Relaxed point defects in BaBi2O4 (C2/m)

Each is one defect in a periodic cell, named by the atoms that it adds and removes. Nearby atoms may have rearranged, and its site needn't be the most stable one. Unless it was free, the lattice is the bulk crystal's, which may come from another functional.

One interstitial Co atom (Ba8Bi16CoO32, charge +1, atomic moments summing to 2 μB), loosely relaxed in r2SCAN+rVV10:
57
Lattice="0.4876 -8.8505 -6.0565 -0.4876 -8.8505 6.0565 -9.3063 -2.2126 -6.5615" pbc="T T T"
Ba -3.943 -8.822 -7.863
Bi -7.326 -15.499 -7.738
Bi -7.384 -11.075 -7.528
O -5.635 -6.642 -7.376
O -5.351 -10.993 -7.347
Bi -7.812 -6.621 -7.343
O -7.426 -13.297 -6.946
O -7.643 -8.855 -6.823
O -7.6 -4.396 -6.814
O -8.128 -15.496 -5.701
O -1.278 -11.022 -5.685
O -3.464 -13.113 -5.376
O -7.734 -11.133 -5.391
O -7.682 -2.127 -5.394
O -3.577 -8.858 -5.237
Ba -4.288 -15.526 -5.089
O -7.894 -6.623 -5.127
Bi -1.553 -8.836 -4.972
Bi -8.102 -17.594 -4.914
Bi -8.112 -13.404 -4.92
Ba -4.955 -11.099 -4.719
Bi -8.16 -8.925 -4.748
Ba -5.034 -6.621 -4.725
Bi -8.131 -4.314 -4.741
O -6.225 -17.241 -3.978
O -6.232 -13.764 -3.982
O -6.344 -8.893 -3.82
O -6.311 -4.366 -3.815
Co -6.51 -15.497 -3.208
O -3.019 -6.655 -2.75
O -3.04 -15.504 -2.67
O -2.977 -11.116 -2.711
O -3.034 -2.126 -2.72
Ba -4.38 -8.922 -1.984
Ba -4.41 -4.351 -1.939
Ba -4.408 -13.309 -1.847
Bi -1.244 -15.487 -1.662
Bi -1.186 -11.165 -1.702
Bi -1.256 -6.641 -1.699
Bi -1.242 -2.127 -1.72
Bi -7.857 -11.044 -1.485
O -5.825 -11.126 -1.356
O -5.797 -6.648 -1.42
O -1.605 -17.673 -1.054
O -1.643 -13.314 -1.07
O -1.389 -8.903 -1.131
O -1.556 -4.379 -1.14
O -7.903 -8.832 -0.887
O -1.966 -6.647 0.32
O -1.794 -15.495 0.424
O -1.598 -11.115 0.415
O -3.864 -9.062 0.605
O -4.051 -13.256 0.775
Bi -1.867 -8.948 0.967
Bi -1.945 -4.319 0.983
Bi -2.023 -13.314 1.075
Ba -5.4 -11.028 1.308

One interstitial Co atom (Ba8Bi16CoO32, charge -1), loosely relaxed in r2SCAN+rVV10:
57
Lattice="0.4876 -8.8505 -6.0565 -0.4876 -8.8505 6.0565 -9.3063 -2.2126 -6.5615" pbc="T T T"
Ba -3.914 -8.836 -7.948
Bi -7.285 -15.509 -7.64
Bi -7.284 -11.049 -7.643
Bi -7.32 -6.685 -7.6
O -5.262 -11.099 -7.401
O -5.302 -6.615 -7.341
O -7.467 -13.289 -6.992
O -7.513 -4.435 -6.974
O -7.347 -8.872 -6.881
O -1.6 -10.955 -5.858
O -7.799 -15.494 -5.522
O -7.751 -11.089 -5.511
O -7.79 -6.651 -5.475
O -7.809 -2.225 -5.509
O -3.51 -13.338 -5.32
O -3.615 -8.824 -5.347
Bi -1.597 -8.782 -5.06
Bi -8.131 -17.713 -4.955
Bi -8.119 -13.265 -4.95
Bi -8.13 -8.896 -4.868
Bi -8.15 -4.441 -4.927
Ba -4.907 -11.07 -4.757
Ba -5.049 -15.475 -4.708
Ba -4.987 -6.706 -4.67
O -6.379 -13.266 -3.854
O -6.421 -4.435 -3.826
O -6.476 -17.711 -3.737
O -6.371 -8.921 -3.742
O -2.964 -11.009 -2.922
O -2.934 -2.146 -2.875
O -3.034 -15.46 -2.649
O -3.016 -6.721 -2.603
Ba -4.327 -4.434 -1.892
Ba -4.366 -13.283 -1.817
Bi -1.03 -15.504 -1.692
Bi -1.324 -11.036 -1.687
Ba -4.424 -8.891 -1.722
Bi -1.209 -2.181 -1.736
Bi -7.775 -11.053 -1.569
Bi -1.207 -6.697 -1.626
O -5.768 -11.151 -1.26
O -5.757 -6.587 -1.291
O -1.531 -13.287 -1.151
O -1.543 -4.361 -1.192
O -1.528 -17.656 -1.111
O -1.559 -8.843 -0.929
O -7.638 -8.863 -0.8
O -2.498 -11.204 0.06
O -2.055 -15.465 0.353
O -1.446 -6.364 0.484
O -4.134 -13.385 0.861
O -4.115 -8.843 0.929
Bi -2.092 -13.311 0.969
Bi -1.967 -4.227 1.018
Bi -2.071 -9.199 1.259
Ba -5.448 -11.1 1.356
Co -2.363 -6.852 2.011

One interstitial Co atom (Ba8Bi16CoO32, atomic moments summing to 1.1 μB), loosely relaxed in r2SCAN+rVV10:
57
Lattice="0.4876 -8.8505 -6.0565 -0.4876 -8.8505 6.0565 -9.3063 -2.2126 -6.5615" pbc="T T T"
Ba -3.93 -8.86 -7.935
Bi -7.302 -15.482 -7.649
Bi -7.278 -11.059 -7.644
Bi -7.302 -6.687 -7.607
O -5.251 -11.109 -7.411
O -5.279 -6.621 -7.365
O -7.455 -13.287 -6.98
O -7.482 -4.448 -6.966
O -7.332 -8.876 -6.886
O -1.718 -10.952 -5.92
O -7.812 -15.495 -5.525
O -7.734 -11.09 -5.511
O -7.775 -6.66 -5.479
O -7.802 -2.232 -5.51
O -3.52 -13.35 -5.304
O -3.606 -8.798 -5.335
Bi -1.596 -8.834 -5.033
Bi -8.143 -17.722 -4.939
Bi -8.121 -13.258 -4.944
Bi -8.096 -8.898 -4.871
Bi -8.141 -4.45 -4.928
Ba -4.904 -11.074 -4.765
Ba -5.09 -15.48 -4.718
Ba -4.993 -6.69 -4.682
O -6.456 -17.712 -3.767
O -6.387 -13.265 -3.843
O -6.341 -8.917 -3.765
O -6.429 -4.445 -3.808
O -2.852 -2.086 -2.969
O -2.922 -11.04 -2.932
O -2.962 -15.527 -2.618
O -2.994 -6.703 -2.619
Ba -4.338 -4.448 -1.883
Ba -4.376 -13.273 -1.829
Ba -4.424 -8.883 -1.765
Bi -1.297 -11.036 -1.682
Bi -1.192 -2.172 -1.733
Bi -1.038 -15.465 -1.551
Bi -7.777 -11.084 -1.576
Bi -1.205 -6.697 -1.623
O -5.766 -11.13 -1.26
O -5.773 -6.605 -1.289
O -1.549 -4.357 -1.192
O -1.466 -17.643 -1.072
O -1.534 -13.288 -1.091
O -7.802 -8.865 -0.859
O -1.589 -8.851 -0.941
O -2.46 -11.191 0.087
O -1.964 -15.465 0.423
O -1.494 -6.378 0.487
O -4.127 -13.378 0.848
O -4.137 -8.845 0.886
Bi -2.102 -13.271 1.032
Bi -1.985 -4.189 0.999
Bi -2.127 -9.236 1.226
Ba -5.479 -11.103 1.354
Co -2.401 -6.801 1.995

One interstitial Co atom (Ba8Bi16CoO32, charge +2, atomic moments summing to 2.9 μB), loosely relaxed in r2SCAN+rVV10:
57
Lattice="0.4876 -8.8505 -6.0565 -0.4876 -8.8505 6.0565 -9.3063 -2.2126 -6.5615" pbc="T T T"
Ba -3.766 -8.869 -7.879
Bi -7.26 -11.106 -7.668
Bi -7.261 -6.605 -7.664
Bi -7.383 -15.427 -7.54
O -5.233 -11.032 -7.503
O -5.235 -6.695 -7.525
O -7.426 -8.857 -7.077
O -7.093 -13.326 -6.797
O -7.072 -4.396 -6.78
O -7.701 -11.058 -5.558
O -1.298 -11.089 -5.647
O -7.699 -6.657 -5.552
O -8.047 -15.484 -5.486
O -8.081 -2.243 -5.51
O -3.437 -8.839 -5.256
O -3.519 -13.251 -5.232
Bi -8.032 -8.861 -4.982
Bi -1.39 -8.899 -5.011
Bi -8.318 -17.718 -4.876
Bi -8.075 -13.204 -4.879
Ba -4.886 -6.639 -4.853
Bi -8.058 -4.514 -4.863
Ba -4.893 -11.061 -4.848
Ba -4.841 -15.363 -4.464
O -6.265 -17.737 -4.377
O -6.26 -8.86 -3.952
O -6.386 -13.19 -3.707
O -6.353 -4.525 -3.706
O -2.889 -11.151 -2.753
O -2.944 -6.553 -2.753
O -2.947 -2.318 -2.651
O -2.969 -15.413 -2.599
Ba -4.072 -8.858 -2.202
Ba -4.409 -13.152 -1.785
Bi -1.133 -15.477 -1.669
Ba -4.443 -4.584 -1.733
Bi -1.162 -11.102 -1.633
Bi -1.201 -6.601 -1.638
Bi -1.172 -2.278 -1.641
Bi -7.869 -11.163 -1.496
O -1.489 -17.724 -1.085
O -1.526 -8.862 -1.099
O -1.439 -13.29 -1.04
O -5.892 -10.65 -1.024
O -5.892 -7.079 -1.007
O -1.509 -4.438 -1.019
O -8.155 -8.864 -0.873
Co -6.205 -8.87 -0.197
O -1.908 -11.079 0.37
O -1.977 -6.641 0.361
O -1.525 -15.504 0.455
O -4.157 -8.873 0.634
O -3.955 -13.346 0.735
Bi -2.126 -8.848 0.983
Bi -1.936 -13.276 1.081
Bi -1.986 -4.439 1.103
Ba -5.29 -11.249 1.558

One interstitial Co atom (Ba8Bi16CoO32, charge +4, atomic moments summing to 0.9 μB), loosely relaxed in r2SCAN+rVV10:
57
Lattice="0.4876 -8.8505 -6.0565 -0.4876 -8.8505 6.0565 -9.3063 -2.2126 -6.5615" pbc="T T T"
O -7.677 -11.065 -11.564
Ba -3.683 -8.873 -7.817
Bi -7.294 -11.088 -7.69
Bi -7.277 -6.62 -7.685
O -5.262 -10.994 -7.605
Bi -7.445 -15.361 -7.498
O -7.469 -8.857 -7.116
O -7.018 -13.357 -6.733
O -6.994 -4.36 -6.719
O -1.318 -11.105 -5.659
O -7.701 -11.06 -5.577
O -7.678 -6.655 -5.569
O -8.154 -15.508 -5.489
O -3.523 -13.274 -5.198
O -3.375 -8.816 -5.232
Bi -1.327 -8.97 -4.989
Bi -8.019 -8.86 -4.993
Bi -8.431 -17.71 -4.919
Bi -8.071 -13.151 -4.85
Ba -4.888 -11.072 -4.924
Ba -4.88 -6.626 -4.916
Bi -8.053 -4.568 -4.838
O -6.215 -17.731 -4.63
Ba -4.854 -15.309 -4.368
O -6.233 -8.868 -3.992
O -6.399 -13.119 -3.658
O -6.373 -4.603 -3.649
O -2.895 -11.169 -2.76
O -3.004 -6.539 -2.736
O -2.945 -2.317 -2.659
O -2.927 -15.409 -2.521
Ba -4.055 -8.864 -2.355
Ba -4.374 -13.144 -1.765
Bi -1.24 -6.599 -1.66
Ba -4.432 -4.585 -1.698
O -5.734 -15.58 -1.563
Bi -1.07 -15.465 -1.646
Bi -1.172 -11.091 -1.645
Bi -1.175 -2.312 -1.646
Bi -7.931 -11.221 -1.455
O -1.415 -17.71 -1.058
O -1.601 -8.867 -1.131
O -1.408 -13.291 -1.012
O -1.526 -4.45 -1.02
O -5.964 -10.539 -0.885
O -5.968 -7.182 -0.855
O -7.94 -8.862 -0.837
Co -6.181 -8.867 -0.241
O -1.913 -11.061 0.365
O -1.997 -6.654 0.351
O -1.2 -15.497 0.546
O -4.345 -8.873 0.47
O -3.926 -13.344 0.742
Bi -2.278 -8.839 0.896
Bi -1.912 -13.198 1.107
Bi -1.988 -4.457 1.109
Ba -5.324 -11.322 1.629
